Relaxed structures from a DFT study of the aqueous cleavage of the Si-N bond of Si(NH2)2F-NHSiH3 (a cluster model of silicon nitride) by HF2⁻; 4 further explicit waters

They can include metastable forms and fragments. Learned potentials proposed many of the starting structures.

The reactants' complex (3 F, 17 H, 3 N, 4 O and 2 Si atoms, charge -1, singlet), relaxed in B3LYP-D4 in a continuum of water:
29
pbc="F F F"
N -0.703 -1.556 -1.247
Si -1.567 -0.796 0.144
N -2.935 0.072 -0.288
F -2.075 -2.098 0.955
N -0.419 0.132 0.946
Si -0.625 1.595 1.862
F 2.295 -0.53 0.69
F 0.005 0.467 -2.706
O 1.65 -2.808 -0.31
O 2.87 -0.273 3.222
O -1.682 2.323 -1.988
O 2.233 1.134 -1.404
H -0.39 -0.775 -1.919
H -1.297 -2.206 -1.777
H -3.835 -0.378 -0.441
H -2.821 0.928 -0.838
H 0.574 -0.157 0.847
H -0.636 2.806 1
H 0.509 1.708 2.811
H -1.904 1.552 2.61
H 0.157 -2.088 -0.961
H 1.987 -1.951 0.083
H 2.279 -3.035 -1.011
H 2.256 0.4 3.55
H 2.649 -0.361 2.255
H -1.013 1.64 -2.269
H -1.235 2.841 -1.303
H 2.269 0.524 -0.63
H 1.406 0.887 -1.886

The products' complex (3 F, 17 H, 3 N, 4 O and 2 Si atoms, charge -1, singlet), relaxed in B3LYP-D4 in a continuum of water:
29
pbc="F F F"
N -0.992 -0.633 -1.041
Si 0.87 -0.378 -1.638
N 1.095 -2.094 -1.575
F 2.416 -0.145 -2.304
N -2.041 1.945 0.11
Si -1.632 3.409 -0.711
F -0.101 0.707 1.886
F 0.197 0.377 -2.949
O -1.05 -1.764 1.785
O 2.094 -0.423 2.763
O 1.589 -2.72 1.233
O 1.217 0.6 -0.357
H -1.454 0.274 -0.835
H -1.076 -1.188 -0.175
H 1.883 -2.493 -2.081
H -1.425 1.628 0.872
H -3.017 1.819 0.382
H -2.545 3.564 -1.871
H -1.737 4.654 0.106
H -0.231 3.305 -1.183
H 0.301 -2.731 -1.599
H -0.207 -2.248 1.648
H -0.755 -0.825 1.896
H 2.836 0.133 2.484
H 1.278 0.069 2.47
H 1.516 -2.464 0.282
H 1.888 -1.91 1.706
H 0.64 0.635 0.45
H -1.558 -1.102 -1.754

An intermediate (3 F, 17 H, 3 N, 4 O and 2 Si atoms, charge -1, singlet), relaxed in B3LYP-D4 in a continuum of water:
29
pbc="F F F"
N 0.083 -1.666 0.92
Si 0.221 0.044 1.134
N -0.073 1.125 -0.365
F 1.881 -0.009 0.621
N 0.653 0.928 2.545
Si 2.232 1.425 3.043
F -1.471 0.163 1.462
F -0.028 -0.066 -2.823
O -1.076 -2.19 -1.648
O -2.501 0.976 -2.882
O -3.191 -0.681 -0.642
O 2.448 -0.703 -2.079
H -0.667 -2.144 1.416
H 0.938 -2.218 0.946
H 0.653 1.846 -0.437
H -0.974 1.61 -0.326
H -0.114 1.196 3.16
H 2.074 2.151 4.33
H 2.885 2.345 2.076
H 3.161 0.287 3.27
H -0.052 0.614 -1.284
H -0.691 -1.452 -2.185
H -0.619 -2.084 -0.776
H -2.854 0.505 -2.098
H -1.581 0.625 -2.952
H -2.527 -1.306 -1.024
H -2.737 -0.328 0.145
H 1.547 -0.482 -2.422
H 2.381 -0.509 -1.127

An intermediate (3 F, 17 H, 3 N, 4 O and 2 Si atoms, charge -1, singlet), relaxed in B3LYP-D4 in a continuum of water:
29
pbc="F F F"
N -1.17 -0.758 -0.051
Si -0.254 0.37 0.96
N 1.183 1.123 0.277
F 0.75 -0.982 1.506
N -0.735 0.663 2.604
Si -0.253 -0.2 4.012
F -1.237 1.687 0.367
F -1.698 0.274 -3.83
O -1.521 2.506 -2.26
O 1.989 0.325 -2.227
O 1.825 -2.692 -0.345
O -0.26 -1.05 -2.53
H -2.13 -0.463 -0.234
H -1.196 -1.714 0.307
H 2.046 0.915 0.779
H 1.117 2.132 0.152
H -1.378 1.439 2.751
H -0.643 -1.636 3.999
H 1.21 -0.151 4.276
H -0.934 0.433 5.176
H 2.761 -0.244 -2.089
H -1.607 1.705 -2.821
H -1.415 2.17 -1.348
H 1.705 0.611 -1.3
H 0.629 -0.587 -2.52
H 1.453 -2.075 0.319
H 1.359 -2.464 -1.164
H -0.994 -0.389 -3.212
H -0.601 -0.949 -1.555

An intermediate (3 F, 17 H, 3 N, 4 O and 2 Si atoms, charge -1, singlet), relaxed in B3LYP-D4 in a continuum of water:
29
pbc="F F F"
N -2.334 0.606 1.268
Si -0.715 0.177 1.71
N 0.011 -0.225 3.208
F -1.073 -1.5 1.421
N 0.467 0.095 0.264
Si 2.073 -0.659 0.594
F -0.283 1.83 1.892
F -0.401 -0.922 -2.164
O 1.187 2.526 -1.157
O 1.205 0.778 -3.268
O -0.725 -3.155 -0.796
O -2.477 0.681 -1.639
H -2.679 1.522 1.545
H -3.062 -0.098 1.37
H -0.06 -1.149 3.62
H 0.334 0.481 3.862
H 0.046 -0.388 -0.564
H 2.804 0.235 1.512
H 1.863 -1.998 1.17
H 2.769 -0.75 -0.708
H 1.269 1.954 -1.961
H -1.736 0.081 -1.892
H 2.091 2.806 -0.952
H 0.61 0.076 -2.878
H 2.065 0.347 -3.38
H -0.601 -2.383 -1.401
H -0.864 -2.722 0.067
H 0.652 1.058 -0.087
H -2.437 0.697 -0.653

An intermediate (3 F, 17 H, 3 N, 4 O and 2 Si atoms, charge -1, singlet), relaxed in B3LYP-D4 in a continuum of water:
29
pbc="F F F"
N 0.242 -1.748 0.512
Si 1.72 -0.824 -0.081
N 1.149 0.804 0.901
F 2.534 -1.232 1.393
N 0.843 -0.238 -1.595
Si 0.687 -1.224 -3
F 2.397 -2.204 -0.861
F 3.123 0.102 -0.516
O -1.775 -0.462 1.577
O -1.223 3.068 0.098
O -1.464 1.985 2.701
O -1.787 0.575 -1.029
H 0.522 -2.5 1.144
H -0.235 -2.21 -0.264
H 1.962 1.383 1.127
H 0.698 0.568 1.788
H 1.153 0.703 -1.854
H -0.149 -0.511 -4.008
H -0.008 -2.491 -2.655
H 1.952 -1.585 -3.703
H 0.492 1.4 0.391
H -2.279 2.214 3.171
H -0.945 -0.999 1.201
H -0.864 0.247 -1.235
H -2.389 -1.12 1.934
H -1.609 1.062 2.365
H -1.321 2.802 1.038
H -1.454 2.245 -0.393
H -1.974 0.19 -0.146

An intermediate (3 F, 17 H, 3 N, 4 O and 2 Si atoms, charge -1, singlet), relaxed in B3LYP-D4 in a continuum of water:
29
pbc="F F F"
N 0.887 -0.967 1.573
Si -0.88 -1.297 0.804
N -1.374 0.43 1.065
F -0.321 -2.898 0.478
N -0.118 -0.81 -0.944
Si 0.598 -2.093 -1.962
F -2.356 -1.669 0.055
F -1.425 -1.827 2.329
O 1.749 1.058 -0.201
O -2.334 1.797 -1.04
O 1.225 2.574 1.863
O 0.264 2.621 -1.816
H 0.808 -0.646 2.541
H 1.467 -1.81 1.586
H -2.001 1.239 -0.246
H -2.116 0.489 1.764
H 0.619 -0.064 -0.779
H 1.789 -2.635 -1.28
H -0.404 -3.13 -2.274
H 1.025 -1.446 -3.228
H -0.633 1.05 1.398
H 1.41 2.033 2.643
H 1.401 -0.23 1.038
H -0.861 -0.331 -1.463
H 2.664 1.012 -0.513
H 1.483 1.991 1.075
H -0.651 2.338 -1.599
H -2.759 1.163 -1.637
H 0.844 2.056 -1.229

An intermediate (3 F, 17 H, 3 N, 4 O and 2 Si atoms, charge -1, singlet), relaxed in B3LYP-D4 in a continuum of water:
29
pbc="F F F"
N -1.36 1.386 -0.325
Si -0.485 -0.065 0.349
N -0.652 -1.147 -1.105
F -1.881 -0.762 1.09
N 0.55 -1.541 1.317
Si -0.401 -2.836 2.102
F -0.186 0.825 1.821
F 1.085 0.421 -0.199
O 1.656 1.593 -2.613
O 0.12 3.416 -1.179
O 0.977 -3.302 -1.18
O 0.972 3.331 1.51
H -2.013 1.123 -1.065
H -1.928 1.842 0.392
H -1.615 -1.454 -1.248
H -0.378 -0.664 -1.963
H 1.186 -1.96 0.627
H -1.31 -3.453 1.12
H 0.558 -3.867 2.576
H -1.107 -2.277 3.27
H 1.153 -1.075 2.002
H 0.347 -2.498 -1.19
H 1.152 2.383 -2.316
H -0.489 4.107 -1.478
H 1.552 1.005 -1.838
H 1.652 -3.097 -1.843
H -0.482 2.618 -0.88
H 0.732 3.505 0.573
H 0.598 2.441 1.672
